Relaxed surfaces of Ti4CN2 (Cmcm)

Miller indices refer to the conventional cell with roughly a = 3.0 Å, b = 9.9 Å, c = 10.1 Å. A slab's termination, or an adsorbate's site, needn't be the most stable one. Unless it was free, the lattice is the bulk crystal's, which may come from another functional.

A (001) slab with O added as an adsorbate (C8N16OTi32), relaxed in RPBE with the first 32 atoms held:
57
Lattice="6.0548 0 0 0 9.8938 0 0 0 24.8814" pbc="T T F"
Ti 0 4.578 6.214
Ti 3.027 4.578 6.214
C 1.514 5.865 6.619
C 4.541 5.865 6.619
Ti 1.514 2.248 7.481
Ti 4.541 2.248 7.481
Ti 0 7.211 7.456
Ti 3.027 7.211 7.456
N 1.514 8.579 7.913
N 4.541 8.579 7.913
N 0 3.578 7.964
N 3.027 3.578 7.964
Ti 1.514 4.951 8.652
Ti 4.541 4.951 8.652
Ti 0 9.81 8.667
Ti 3.027 9.81 8.667
N 1.514 1.358 9.312
N 4.541 1.358 9.312
N 0 6.305 9.312
N 3.027 6.305 9.312
Ti 0 2.729 9.851
Ti 3.027 2.729 9.851
Ti 1.514 7.676 9.851
Ti 4.541 7.676 9.851
Ti 1.514 0.501 11.191
Ti 4.541 0.501 11.191
C 1.514 3.938 11.191
C 4.541 3.938 11.191
Ti 0 5.448 11.191
Ti 3.027 5.448 11.191
C 0 8.885 11.191
C 3.027 8.885 11.191
Ti 3.026 2.737 12.507
Ti 6.054 2.744 12.518
Ti 1.496 7.637 12.525
Ti 4.557 7.637 12.525
N 1.516 1.398 13.08
N 4.537 1.398 13.08
N 3.027 6.307 13.088
N 6.054 6.29 13.114
Ti 3.026 0.02 13.715
Ti 6.054 0.007 13.701
Ti 1.504 4.889 13.753
Ti 4.548 4.889 13.753
N 1.51 8.541 14.389
N 4.543 8.541 14.389
N 3.026 3.63 14.452
N 6.054 3.626 14.469
Ti 3.026 7.21 14.85
Ti 1.533 2.253 14.94
Ti 4.52 2.253 14.94
Ti 6.054 7.264 15.046
C 6.054 0.934 15.699
C 3.026 0.926 15.801
Ti 1.445 9.483 16.171
Ti 4.608 9.483 16.171
O 6.054 8.241 16.818

A (001) slab with N added as an adsorbate (C8N17Ti32), relaxed in RPBE with the first 32 atoms held:
57
Lattice="6.0548 0 0 0 9.8938 0 0 0 24.8814" pbc="T T F"
Ti 0 4.578 6.214
Ti 3.027 4.578 6.214
C 1.514 5.865 6.619
C 4.541 5.865 6.619
Ti 1.514 2.248 7.481
Ti 4.541 2.248 7.481
Ti 0 7.211 7.456
Ti 3.027 7.211 7.456
N 1.514 8.579 7.913
N 4.541 8.579 7.913
N 0 3.578 7.964
N 3.027 3.578 7.964
Ti 1.514 4.951 8.652
Ti 4.541 4.951 8.652
Ti 0 9.81 8.667
Ti 3.027 9.81 8.667
N 1.514 1.358 9.312
N 4.541 1.358 9.312
N 0 6.305 9.312
N 3.027 6.305 9.312
Ti 0 2.729 9.851
Ti 3.027 2.729 9.851
Ti 1.514 7.676 9.851
Ti 4.541 7.676 9.851
Ti 1.514 0.501 11.191
Ti 4.541 0.501 11.191
C 1.514 3.938 11.191
C 4.541 3.938 11.191
Ti 0 5.448 11.191
Ti 3.027 5.448 11.191
C 0 8.885 11.191
C 3.027 8.885 11.191
Ti 0 2.748 12.517
Ti 3.027 2.734 12.508
Ti 1.495 7.635 12.531
Ti 4.56 7.635 12.531
N 1.517 1.398 13.082
N 4.538 1.398 13.082
N 0 6.291 13.113
N 3.028 6.31 13.095
Ti 0 0.011 13.689
Ti 3.027 0.029 13.722
Ti 1.505 4.89 13.747
Ti 4.55 4.89 13.747
N 3.027 3.629 14.449
N 1.508 8.544 14.397
N 4.547 8.545 14.397
N 0 3.633 14.468
Ti 1.53 2.255 14.94
Ti 4.524 2.255 14.94
Ti 3.028 7.218 14.855
Ti 0 7.283 15.113
C 0 0.942 15.704
C 3.027 0.923 15.786
Ti 1.427 9.485 16.2
Ti 4.627 9.486 16.201
N 0.001 8.247 16.792

A (001) slab with N added as an adsorbate (C8N17Ti32), relaxed in RPBE with the first 32 atoms held:
57
Lattice="6.0548 0 0 0 9.8938 0 0 0 24.8814" pbc="T T F"
Ti 0 4.578 6.214
Ti 3.027 4.578 6.214
C 1.514 5.865 6.619
C 4.541 5.865 6.619
Ti 1.514 2.248 7.481
Ti 4.541 2.248 7.481
Ti 0 7.211 7.456
Ti 3.027 7.211 7.456
N 1.514 8.579 7.913
N 4.541 8.579 7.913
N 0 3.578 7.964
N 3.027 3.578 7.964
Ti 1.514 4.951 8.652
Ti 4.541 4.951 8.652
Ti 0 9.81 8.667
Ti 3.027 9.81 8.667
N 1.514 1.358 9.312
N 4.541 1.358 9.312
N 0 6.305 9.312
N 3.027 6.305 9.312
Ti 0 2.729 9.851
Ti 3.027 2.729 9.851
Ti 1.514 7.676 9.851
Ti 4.541 7.676 9.851
Ti 1.514 0.501 11.191
Ti 4.541 0.501 11.191
C 1.514 3.938 11.191
C 4.541 3.938 11.191
Ti 0 5.448 11.191
Ti 3.027 5.448 11.191
C 0 8.885 11.191
C 3.027 8.885 11.191
Ti 3.028 2.735 12.505
Ti 6.054 2.735 12.505
Ti 1.514 7.609 12.502
Ti 4.541 7.619 12.574
N 1.514 1.381 13.066
N 4.541 1.392 13.07
N 0.008 6.299 13.124
N 3.02 6.299 13.124
Ti 1.514 4.809 13.642
Ti 3.045 0.022 13.715
Ti 6.037 0.022 13.715
Ti 4.541 4.863 13.71
N 1.514 8.617 14.221
N 4.541 8.544 14.416
N 0.001 3.621 14.465
N 3.026 3.621 14.465
Ti 1.514 2.229 14.93
Ti 4.541 2.275 14.922
Ti 0.075 7.244 14.997
Ti 2.953 7.244 14.997
C 3.035 0.895 15.762
C 6.047 0.895 15.762
Ti 1.514 9.379 16.131
Ti 4.541 9.564 16.156
N 1.514 7.353 16.341
